Relaxed surfaces of Ag2AlBSe4 (I-4)

Miller indices refer to the conventional cell with roughly a = 5.9 Å, c = 10.3 Å. A slab's termination, or an adsorbate's site, needn't be the most stable one. Unless it was free, the lattice is the bulk crystal's, which may come from another functional.

A (101) slab (6 Ag, 3 Al, 3 B and 12 Se atoms), relaxed in r2SCAN with the first 8 atoms held:
24
Lattice="5.8704 0 0 -2.9352 5.8595 0 0 0 28.7573" pbc="T T F"
Ag 2.935 2.919 12.281
Se 1.12 1.079 12.727
Ag 0 5.113 13.551
Se 4.243 3.195 14.537
Al 0 1.448 14.821
Se 1.815 5.308 15.544
B 2.935 3.643 16.091
Se 1.628 2.072 16.477
Se 0.773 3.816 7.433
Ag 2.724 5.224 7.884
Ag 2.667 2.546 8.84
Se 1.397 0.296 9.505
Al 0.103 4.322 9.628
Se -1.098 2.388 10.463
B 0 0.697 11.018
Se 1.618 5.008 11.4
Ag 0.091 5.852 17.464
Se -1.86 4.064 17.796
Ag 0.072 2.447 18.628
Se 4.407 0.408 19.676
Al 2.887 4.258 19.919
B 2.623 0.551 20.491
Se 1.723 2.305 20.749
Se -1.144 4.835 21.32

A (102) slab (12 Ag, 6 Al, 6 B and 24 Se atoms), relaxed in r2SCAN with the first 16 atoms held:
48
Lattice="5.8704 0 0 0 15.5151 0 0 0 24.4787" pbc="T T F"
Se 1.12 14.725 11.038
Se 1.628 3.362 11.068
Ag 2.935 1.094 11.219
B 2.935 4.973 11.219
Se 1.815 6.725 11.247
Al 2.935 8.852 11.219
Ag 2.935 12.73 11.219
Se 1.308 10.594 11.522
Se 4.056 4.746 12.956
Se 4.563 8.899 12.987
Ag 0 2.752 13.138
Ag 0 6.63 13.138
B 0 10.509 13.138
Al 0 14.388 13.138
Se 4.75 12.261 13.166
Se 4.243 0.616 13.441
Se 1.003 3.465 7.052
Se 1.478 7.932 7.064
Se 1.859 11.128 7.129
Se 1.172 14.889 7.65
Ag 2.257 5.588 7.78
B 2.453 9.364 7.865
Ag 2.602 1.687 7.976
Al 2.509 13.085 8.292
Ag 0.054 7.003 9.133
Se 4.014 9.203 9.118
Al 0.093 3.325 9.174
Ag 0.173 10.992 9.158
Se 4.638 13.226 9.218
Se 4.755 1.188 9.349
B 5.844 14.977 9.316
Se 4.208 5.02 9.547
Se 1.136 10.398 14.864
Se 1.672 14.348 14.883
Al 2.879 4.365 15.016
B 2.977 0.49 15.137
Se 1.79 2.271 15.081
Ag 3.017 8.552 15.168
Se 1.391 6.316 15.379
Ag 3.291 12.213 15.415
B 5.535 6.249 16.289
Ag 5.487 2.143 16.423
Al 5.321 10.065 16.481
Ag 5.473 13.878 16.519
Se 4.536 4.611 16.758
Se 3.806 0.329 16.943
Se 4.693 7.847 17.131
Se 4.401 11.715 17.717

A (103) slab (8 Ag, 4 Al, 4 B and 16 Se atoms), relaxed in r2SCAN with the first 12 atoms held:
32
Lattice="5.8704 0 0 -2.9352 10.1615 0 0 0 26.0136" pbc="T T F"
Ag 0 10.149 10.862
Se 1.628 2.243 11.143
B 2.935 3.796 11.595
Se 1.815 5.512 11.953
Al 2.935 7.605 12.327
Se 1.308 9.259 12.954
Ag 0 1.253 13.059
Se 4.056 3.246 13.258
Ag 0 5.062 13.792
Se -1.308 7.318 14.072
B 0 8.871 14.524
Se 1.815 0.425 14.883
Se 0.932 3.037 7.199
Ag 2.746 1.465 7.91
Se 1.434 7.486 8.031
Ag 2.186 5.026 8.294
Se 4.789 0.439 8.995
B 2.432 8.697 9.109
Al 0.093 2.594 9.324
Se 4.186 4.165 9.941
Ag 0.062 6.192 9.943
Se -1.865 8.298 10.291
Al 2.976 2.47 15.254
Se 1.478 4.296 15.912
Ag 3 6.629 16.184
Se 1.063 8.448 16.242
Se 4.756 2.177 16.827
B -0.244 3.951 16.783
Ag -2.39 10.082 17.094
Al -0.651 7.664 17.705
Se -1.163 5.311 17.859
Se -1.949 8.748 19.176
